Relaxed structures: P-3m1 La2O3(01-11) on C2/c BiVO4(010)

3 cells of La2O3(01-11) on 3 of BiVO4(010), with [11-2-3] along [100]; the film is strained by +0.6% and −4.9% in the plane and +3.9% along its normal. The learned potential PET-MAD placed the film on the substrate, for up to three pairs of terminations. DFT then relaxed up to 6 Å on each side of the interface, with the rest of the substrate held and the rest of the film rigid, and the same atoms of each slab alone.

The interface (24 Bi, 42 La, 159 O and 24 V atoms), relaxed in r2SCAN+rVV10:
249
Lattice="-5.1087 5.1177 0 -10.2224 -5.1177 0 0 0 57.6" pbc="T T F"
O -8.206 -3.973 6.921
O -9.705 -1.139 6.925
O -4.595 -1.139 6.925
O -8.204 1.145 6.921
O -3.094 1.145 6.921
O -4.593 3.979 6.925
Bi -11.492 -2.555 7.896
Bi -6.381 -2.555 7.896
V -14.056 0.001 7.863
V -8.945 0.001 7.863
V -3.835 0.001 7.863
Bi -6.38 2.562 7.896
O -12.727 -0.827 8.749
O -7.616 -0.827 8.749
O -2.506 -0.827 8.749
O -10.257 -4.286 8.768
O -10.256 0.831 8.768
O -5.145 0.831 8.768
O -7.637 -3.316 9.708
O -10.243 -1.796 9.701
O -5.132 -1.796 9.701
O -7.636 1.801 9.708
O -2.525 1.801 9.708
O -5.131 3.321 9.701
V -8.943 -2.56 10.604
Bi -11.496 -0.001 10.606
Bi -6.386 -0.001 10.606
Bi -1.275 -0.001 10.606
V -8.942 2.557 10.604
V -3.831 2.557 10.604
O -9.629 -3.791 11.549
O -13.373 -1.323 11.544
O -8.263 -1.323 11.544
O -3.153 -1.323 11.544
O -9.627 1.327 11.549
O -4.517 1.327 11.549
O -10.786 -1.288 12.651
O -5.676 -1.288 12.651
O -12.211 1.288 12.651
O -7.1 1.288 12.651
O -1.99 1.288 12.651
O -5.674 3.829 12.651
V -11.499 -2.559 13.573
V -6.389 -2.559 13.573
Bi -14.054 0 13.568
Bi -8.943 0 13.568
Bi -3.833 0 13.568
V -6.387 2.559 13.573
O -10.222 -3.282 14.489
O -12.776 -1.835 14.489
O -7.666 -1.835 14.489
O -10.22 1.835 14.489
O -5.11 1.835 14.489
O -7.664 3.282 14.489
O -10.221 -0.724 15.528
O -5.111 -0.724 15.528
O -12.775 0.723 15.528
O -7.665 0.723 15.528
O -2.555 0.723 15.528
O -5.109 4.394 15.528
Bi -8.944 -2.559 16.449
V -11.498 0 16.444
V -6.388 0 16.444
V -1.278 0 16.444
Bi -8.942 2.559 16.449
Bi -3.832 2.559 16.449
O -10.787 -3.847 17.366
O -12.211 -1.271 17.366
O -7.101 -1.271 17.366
O -10.785 1.271 17.366
O -5.675 1.271 17.366
O -7.099 3.847 17.366
O -8.232 -3.847 18.433
O -9.656 -1.271 18.433
O -4.546 -1.271 18.433
O -8.23 1.271 18.433
O -3.12 1.271 18.433
O -4.544 3.847 18.433
Bi -11.499 -2.559 19.35
Bi -6.389 -2.559 19.35
V -14.054 0 19.355
V -8.943 0 19.355
V -3.833 0 19.355
Bi -6.387 2.559 19.35
O -10.222 -4.394 20.271
O -12.777 -0.724 20.271
O -7.666 -0.724 20.271
O -2.556 -0.724 20.271
O -10.22 0.723 20.271
O -5.11 0.723 20.271
O -7.667 -3.282 21.31
O -10.221 -1.835 21.31
O -5.111 -1.835 21.31
O -7.665 1.835 21.31
O -2.555 1.835 21.31
O -5.109 3.282 21.31
V -8.944 -2.559 22.226
Bi -11.498 0 22.231
Bi -6.388 0 22.231
Bi -1.278 0 22.231
V -8.942 2.559 22.226
V -3.832 2.559 22.226
O -9.657 -3.83 23.148
O -13.341 -1.288 23.148
O -8.231 -1.288 23.148
O -3.121 -1.288 23.148
O -9.655 1.288 23.148
O -4.545 1.288 23.148
O -10.802 -1.299 24.235
O -5.673 -1.289 24.19
O -12.212 1.278 24.193
O -7.094 1.34 24.22
O -2.024 1.275 24.194
O -5.631 3.808 24.199
V -11.515 -2.58 25.11
V -6.4 -2.559 25.113
Bi -14.047 0.017 25.099
Bi -3.844 -0.047 25.088
Bi -8.952 0.051 25.216
V -6.371 2.58 25.155
O -10.285 -3.339 26.011
O -7.675 -1.861 26.008
O -7.595 3.385 26.002
O -12.782 -1.864 26.078
O -10.274 1.821 26.061
O -5.024 1.836 26.069
O -7.52 0.885 26.874
O -5.077 4.334 26.998
O -5.227 -0.813 27.092
O -10.231 -0.753 27.238
O -2.738 0.656 27.165
O -12.775 0.699 27.285
Bi -3.874 2.532 27.796
V -1.293 -0.056 27.906
V -6.454 0.133 27.938
Bi -8.922 -2.663 28.079
V -11.431 0.038 28.182
Bi -9.198 2.837 28.239
O -10.805 -3.9 28.751
O -7.468 -0.854 28.874
O -5.593 1.293 28.876
O -6.866 3.85 28.961
O -10.665 1.278 29.085
O -12.116 -1.023 29.32
O -4.803 -1.417 29.998
O -8.834 -2.968 30.259
O -2.368 0.658 30.778
La -11.212 -2.732 31.119
La -7.862 -1.047 31.331
La -4.506 0.684 31.253
La -13.153 0.242 31.615
O -3.953 3.132 31.623
La -6.438 3.819 31.57
O -10.189 -0.449 31.736
O -7.218 1.319 31.697
La -9.687 1.956 31.722
O -10.19 -4.557 32.273
O -6.812 -2.923 32.325
O -3.497 -1.254 32.471
O -11.602 -2.433 33.454
O -8.09 -0.795 33.639
O -4.779 0.949 33.583
La -10.363 -0.606 34.275
O -13.053 0.144 34.256
La -6.984 1.162 34.299
La -3.605 2.857 34.251
O -9.666 1.819 34.393
O -6.222 3.596 34.386
La -10.591 -4.282 34.632
La -7.131 -2.626 34.727
La -3.756 -0.874 34.746
O -9.382 -2.47 35.496
O -5.964 -0.74 35.53
O -2.553 1.012 35.488
O -10.765 -0.139 36.607
O -7.358 1.567 36.607
O -3.95 3.273 36.607
La -12.99 0.031 37.383
La -9.583 1.737 37.383
La -6.175 3.443 37.383
O -10.514 -4.393 37.59
O -7.106 -2.687 37.59
O -3.699 -0.981 37.59
La -9.744 -1.996 37.79
La -6.336 -0.29 37.79
La -2.929 1.416 37.79
O -11.968 -1.825 38.568
O -8.561 -0.119 38.568
O -5.153 1.587 38.568
O -13.28 0.43 39.688
O -9.872 2.136 39.688
O -6.465 3.842 39.688
La -10.396 -4.517 40.464
La -6.989 -2.811 40.464
La -3.581 -1.105 40.464
O -9.621 -2.118 40.671
O -6.214 -0.412 40.671
O -2.806 1.294 40.671
La -12.258 -1.427 40.87
La -8.851 0.279 40.87
La -5.444 1.985 40.87
O -11.076 0.451 41.649
O -7.668 2.156 41.649
O -4.261 3.862 41.649
O -10.686 -4.118 42.769
O -7.279 -2.412 42.769
O -3.871 -0.706 42.769
La -9.504 -2.242 43.545
La -6.096 -0.536 43.545
La -2.689 1.17 43.545
O -12.136 -1.549 43.751
O -8.729 0.157 43.751
O -5.321 1.863 43.751
La -11.366 0.849 43.951
La -7.958 2.554 43.951
La -4.551 4.26 43.951
O -8.482 -4.098 44.729
O -5.074 -2.392 44.729
O -1.667 -0.686 44.729
O -9.837 -1.851 45.828
O -6.43 -0.145 45.828
O -3.022 1.56 45.828
La -12.053 -1.682 46.572
La -8.646 0.024 46.572
La -5.239 1.73 46.572
O -11.294 0.704 46.933
O -7.886 2.41 46.933
O -4.479 4.116 46.933
La -8.831 -3.707 47.066
La -5.423 -2.001 47.066
La -2.016 -0.295 47.066
O -11.064 -3.506 47.776
O -7.656 -1.8 47.776
O -4.249 -0.094 47.776
O -12.396 -1.361 48.843
O -8.989 0.345 48.843
O -5.581 2.051 48.843
La -11.194 0.509 49.565
La -7.786 2.215 49.565
La -4.379 3.921 49.565
O -8.626 -3.958 49.675
O -5.218 -2.252 49.675
O -1.81 -0.547 49.675
La -11.462 -3.176 50.082
La -8.055 -1.47 50.082
La -4.647 0.236 50.082
O -10.271 -1.28 50.741
O -6.863 0.426 50.741
O -3.456 2.132 50.741

The strained slab of P-3m1 La2O3(01-11) alone (42 La and 63 O atoms), relaxed in r2SCAN+rVV10:
105
Lattice="-5.1087 5.1177 0 -10.2224 -5.1177 0 0 0 33.6" pbc="T T F"
O -8.935 -3.05 6.692
O -5.525 -1.347 6.689
O -2.118 0.357 6.688
La -11.141 -2.876 7.369
La -7.731 -1.17 7.368
La -4.322 0.535 7.367
O -10.58 -0.382 7.75
O -7.172 1.324 7.747
O -3.757 3.028 7.748
La -13.11 0.264 7.868
La -9.702 1.968 7.867
La -6.295 3.673 7.866
O -10.211 -4.691 8.598
O -6.802 -2.981 8.598
O -3.394 -1.277 8.598
O -11.553 -2.521 9.67
O -8.147 -0.813 9.668
O -4.74 0.893 9.667
La -10.38 -0.624 10.396
La -6.973 1.083 10.396
La -3.565 2.788 10.396
O -13.022 0.089 10.527
O -9.614 1.795 10.53
O -6.208 3.5 10.53
La -10.555 -4.348 10.881
La -7.148 -2.64 10.881
La -3.741 -0.935 10.88
O -9.366 -2.477 11.643
O -5.959 -0.77 11.643
O -2.552 0.935 11.643
O -10.739 -0.207 12.742
O -7.331 1.499 12.742
O -3.924 3.205 12.742
La -12.964 -0.037 13.518
La -9.556 1.669 13.518
La -6.149 3.375 13.518
O -10.488 -4.461 13.725
O -7.08 -2.755 13.725
O -3.673 -1.049 13.725
La -9.717 -2.064 13.925
La -6.31 -0.358 13.925
La -2.902 1.348 13.925
O -11.942 -1.893 14.703
O -8.535 -0.187 14.703
O -5.127 1.519 14.703
O -13.254 0.362 15.823
O -9.846 2.068 15.823
O -6.439 3.774 15.823
La -10.37 -4.585 16.599
La -6.963 -2.879 16.599
La -3.555 -1.173 16.599
O -9.595 -2.186 16.806
O -6.188 -0.48 16.806
O -2.78 1.226 16.806
La -12.232 -1.495 17.006
La -8.825 0.211 17.006
La -5.417 1.917 17.006
O -11.05 0.383 17.784
O -7.642 2.088 17.784
O -4.234 3.794 17.784
O -10.66 -4.186 18.904
O -7.252 -2.48 18.904
O -3.845 -0.774 18.904
La -9.477 -2.31 19.68
La -6.07 -0.604 19.68
La -2.662 1.102 19.68
O -12.11 -1.617 19.887
O -8.702 0.089 19.887
O -5.295 1.795 19.887
La -11.34 0.781 20.086
La -7.932 2.486 20.086
La -4.525 4.192 20.086
O -8.456 -4.166 20.864
O -5.048 -2.46 20.864
O -1.641 -0.754 20.864
O -9.811 -1.919 21.963
O -6.404 -0.213 21.963
O -2.996 1.492 21.963
La -12.027 -1.75 22.707
La -8.62 -0.044 22.707
La -5.212 1.662 22.707
O -11.268 0.636 23.069
O -7.86 2.342 23.069
O -4.453 4.048 23.069
La -8.805 -3.775 23.201
La -5.397 -2.069 23.201
La -1.99 -0.363 23.201
O -11.037 -3.574 23.911
O -7.63 -1.868 23.911
O -4.222 -0.162 23.911
O -12.37 -1.429 24.979
O -8.962 0.277 24.979
O -5.555 1.983 24.979
La -11.167 0.441 25.7
La -7.76 2.147 25.7
La -4.352 3.853 25.7
O -8.599 -4.026 25.81
O -5.192 -2.321 25.81
O -1.784 -0.615 25.81
La -11.436 -3.244 26.217
La -8.028 -1.538 26.217
La -4.621 0.168 26.217
O -10.245 -1.348 26.877
O -6.837 0.358 26.877
O -3.429 2.064 26.877

The interface (24 Bi, 42 La, 159 O and 24 V atoms), relaxed in r2SCAN+rVV10:
249
Lattice="-5.1087 5.1177 0 -10.2224 -5.1177 0 0 0 57.6" pbc="T T F"
O -7.816 -3.293 6.9
O -10.099 -1.79 6.929
O -4.989 -1.79 6.929
O -7.814 1.825 6.9
O -2.704 1.825 6.9
O -4.987 3.327 6.929
V -8.948 -2.558 7.855
Bi -11.49 -0.02 7.887
Bi -6.379 -0.02 7.887
Bi -1.269 -0.02 7.887
V -8.946 2.559 7.855
V -3.836 2.559 7.855
O -9.771 -3.889 8.741
O -9.769 1.229 8.741
O -4.659 1.229 8.741
O -13.222 -1.245 8.753
O -8.112 -1.245 8.753
O -3.001 -1.245 8.753
O -10.741 -1.258 9.699
O -5.63 -1.258 9.699
O -12.256 1.259 9.698
O -7.146 1.259 9.698
O -2.035 1.259 9.698
O -5.629 3.86 9.699
V -11.503 -2.56 10.598
V -6.392 -2.56 10.598
Bi -14.051 0.001 10.601
Bi -8.941 0.001 10.601
Bi -3.83 0.001 10.601
V -6.391 2.558 10.598
O -10.265 -3.247 11.538
O -12.736 -1.872 11.543
O -7.625 -1.872 11.543
O -10.263 1.871 11.538
O -5.153 1.871 11.538
O -7.624 3.245 11.543
O -10.221 -0.724 12.63
O -5.111 -0.724 12.63
O -12.775 0.723 12.63
O -7.665 0.723 12.63
O -2.555 0.723 12.63
O -5.109 4.394 12.63
V -11.498 0 13.546
V -6.388 0 13.546
V -1.278 0 13.546
Bi -8.944 -2.559 13.551
Bi -8.942 2.559 13.551
Bi -3.832 2.559 13.551
O -10.787 -3.847 14.467
O -12.211 -1.271 14.467
O -7.101 -1.271 14.467
O -10.785 1.271 14.467
O -5.675 1.271 14.467
O -7.099 3.847 14.467
O -8.232 -3.847 15.535
O -9.656 -1.271 15.535
O -4.546 -1.271 15.535
O -8.23 1.271 15.535
O -3.12 1.271 15.535
O -4.544 3.847 15.535
Bi -11.499 -2.559 16.452
Bi -6.389 -2.559 16.452
V -14.054 0 16.457
V -8.943 0 16.457
V -3.833 0 16.457
Bi -6.387 2.559 16.452
O -10.222 -4.394 17.373
O -12.777 -0.724 17.373
O -7.666 -0.724 17.373
O -2.556 -0.724 17.373
O -10.22 0.723 17.373
O -5.11 0.723 17.373
O -7.667 -3.282 18.412
O -10.221 -1.835 18.412
O -5.111 -1.835 18.412
O -7.665 1.835 18.412
O -2.555 1.835 18.412
O -5.109 3.282 18.412
V -8.944 -2.559 19.328
Bi -11.498 0 19.333
Bi -6.388 0 19.333
Bi -1.278 0 19.333
V -8.942 2.559 19.328
V -3.832 2.559 19.328
O -9.657 -3.83 20.25
O -13.341 -1.288 20.25
O -8.231 -1.288 20.25
O -3.121 -1.288 20.25
O -9.655 1.288 20.25
O -4.545 1.288 20.25
O -10.786 -1.288 21.317
O -5.676 -1.288 21.317
O -12.211 1.288 21.317
O -7.1 1.288 21.317
O -1.99 1.288 21.317
O -5.674 3.829 21.317
V -11.499 -2.559 22.239
V -6.389 -2.559 22.239
Bi -14.054 0 22.234
Bi -8.943 0 22.234
Bi -3.833 0 22.234
V -6.387 2.559 22.239
O -10.222 -3.282 23.155
O -12.776 -1.835 23.155
O -7.666 -1.835 23.155
O -10.22 1.835 23.155
O -5.11 1.835 23.155
O -7.664 3.282 23.155
O -5.158 -0.666 24.201
O -2.557 0.704 24.175
O -7.651 0.754 24.186
O -5.153 4.393 24.17
O -10.191 -0.746 24.251
O -12.758 0.666 24.285
V -6.424 0.046 25.125
V -1.285 -0.005 25.086
Bi -3.827 2.537 25.112
Bi -8.81 -2.605 25.153
V -11.452 -0.053 25.173
Bi -9.044 2.634 25.206
O -10.707 -3.848 25.94
O -7.165 -1.194 25.995
O -7.076 3.831 26.04
O -12.154 -1.388 26.118
O -10.78 1.187 26.078
O -5.681 1.362 26.081
O -2.932 1.275 26.907
O -4.602 -1.151 26.993
O -8.264 1.418 27.039
O -9.67 -1.253 27.248
O -4.534 3.67 27.152
O -8.367 -3.998 27.287
Bi -11.406 -2.644 27.754
Bi -6.328 2.532 27.837
V -3.794 0.069 27.889
V -9.06 0.201 28.016
V -13.869 -0.28 28.164
Bi -6.515 -2.406 28.532
O -4.824 1.089 28.837
O -12.459 -1.022 28.921
O -2.68 -0.61 28.914
O -7.809 -0.255 29.029
O -10.215 0.939 29.038
O -14.896 0.057 29.421
O -7.896 -2.948 30.121
O -5.284 -1.514 30.052
O -1.619 0.848 31.079
La -10.293 -2.729 31.22
La -3.846 0.809 31.229
La -7.174 -0.936 31.434
La -9.148 2.026 31.434
La -12.404 0.204 31.465
O -9.696 -0.372 31.716
O -6.526 1.442 31.671
La -5.742 3.945 31.743
O -3.366 3.215 31.755
O -3.051 -1.224 32.263
O -9.307 -4.399 32.379
O -6.152 -2.967 32.418
O -10.889 -2.375 33.474
O -4.138 1.019 33.563
O -7.469 -0.703 33.672
O -5.657 3.715 34.193
La -13.114 -2.201 34.252
La -9.751 -0.463 34.317
La -6.359 1.236 34.318
O -12.357 0.161 34.557
O -8.963 1.904 34.552
La -9.89 -4.197 34.718
La -3.147 -0.812 34.665
La -6.485 -2.566 34.763
O -8.737 -2.363 35.52
O -5.318 -0.655 35.528
O -1.892 1.044 35.487
O -13.51 -1.784 36.625
O -10.102 -0.078 36.625
O -6.695 1.628 36.625
La -12.327 0.092 37.401
La -8.92 1.798 37.401
La -5.512 3.504 37.401
O -9.851 -4.332 37.608
O -6.444 -2.626 37.608
O -3.036 -0.921 37.608
La -9.081 -1.935 37.807
La -5.673 -0.229 37.807
La -2.266 1.476 37.807
O -11.306 -1.764 38.585
O -7.898 -0.058 38.585
O -4.49 1.648 38.585
O -12.617 0.491 39.706
O -9.209 2.197 39.706
O -5.802 3.903 39.706
La -9.733 -4.456 40.482
La -6.326 -2.75 40.482
La -2.918 -1.045 40.482
O -8.958 -2.057 40.688
O -5.551 -0.351 40.688
O -2.143 1.355 40.688
La -11.596 -1.366 40.888
La -8.188 0.34 40.888
La -4.781 2.046 40.888
O -13.82 -1.195 41.666
O -10.413 0.511 41.666
O -7.005 2.217 41.666
O -10.023 -4.057 42.786
O -6.616 -2.351 42.786
O -3.208 -0.645 42.786
La -8.841 -2.181 43.562
La -5.433 -0.475 43.562
La -2.026 1.231 43.562
O -11.473 -1.488 43.769
O -8.066 0.218 43.769
O -4.658 1.924 43.769
La -14.111 -0.797 43.969
La -10.703 0.909 43.969
La -7.295 2.615 43.969
O -12.928 1.081 44.747
O -9.52 2.786 44.747
O -6.113 4.492 44.747
O -9.175 -1.791 45.845
O -5.767 -0.085 45.845
O -2.359 1.621 45.845
La -11.391 -1.621 46.59
La -7.983 0.085 46.59
La -4.576 1.79 46.59
O -14.038 -0.941 46.951
O -10.631 0.765 46.951
O -7.223 2.471 46.951
La -8.168 -3.646 47.084
La -4.761 -1.94 47.084
La -1.353 -0.234 47.084
O -10.401 -3.445 47.794
O -6.993 -1.739 47.794
O -3.586 -0.033 47.794
O -11.733 -1.3 48.861
O -8.326 0.406 48.861
O -4.918 2.112 48.861
La -13.938 -1.136 49.582
La -10.531 0.57 49.582
La -7.123 2.276 49.582
O -7.963 -3.898 49.693
O -4.555 -2.192 49.693
O -1.148 -0.486 49.693
La -10.799 -3.115 50.1
La -7.392 -1.409 50.1
La -3.984 0.297 50.1
O -9.608 -1.22 50.759
O -6.2 0.486 50.759
O -2.793 2.192 50.759
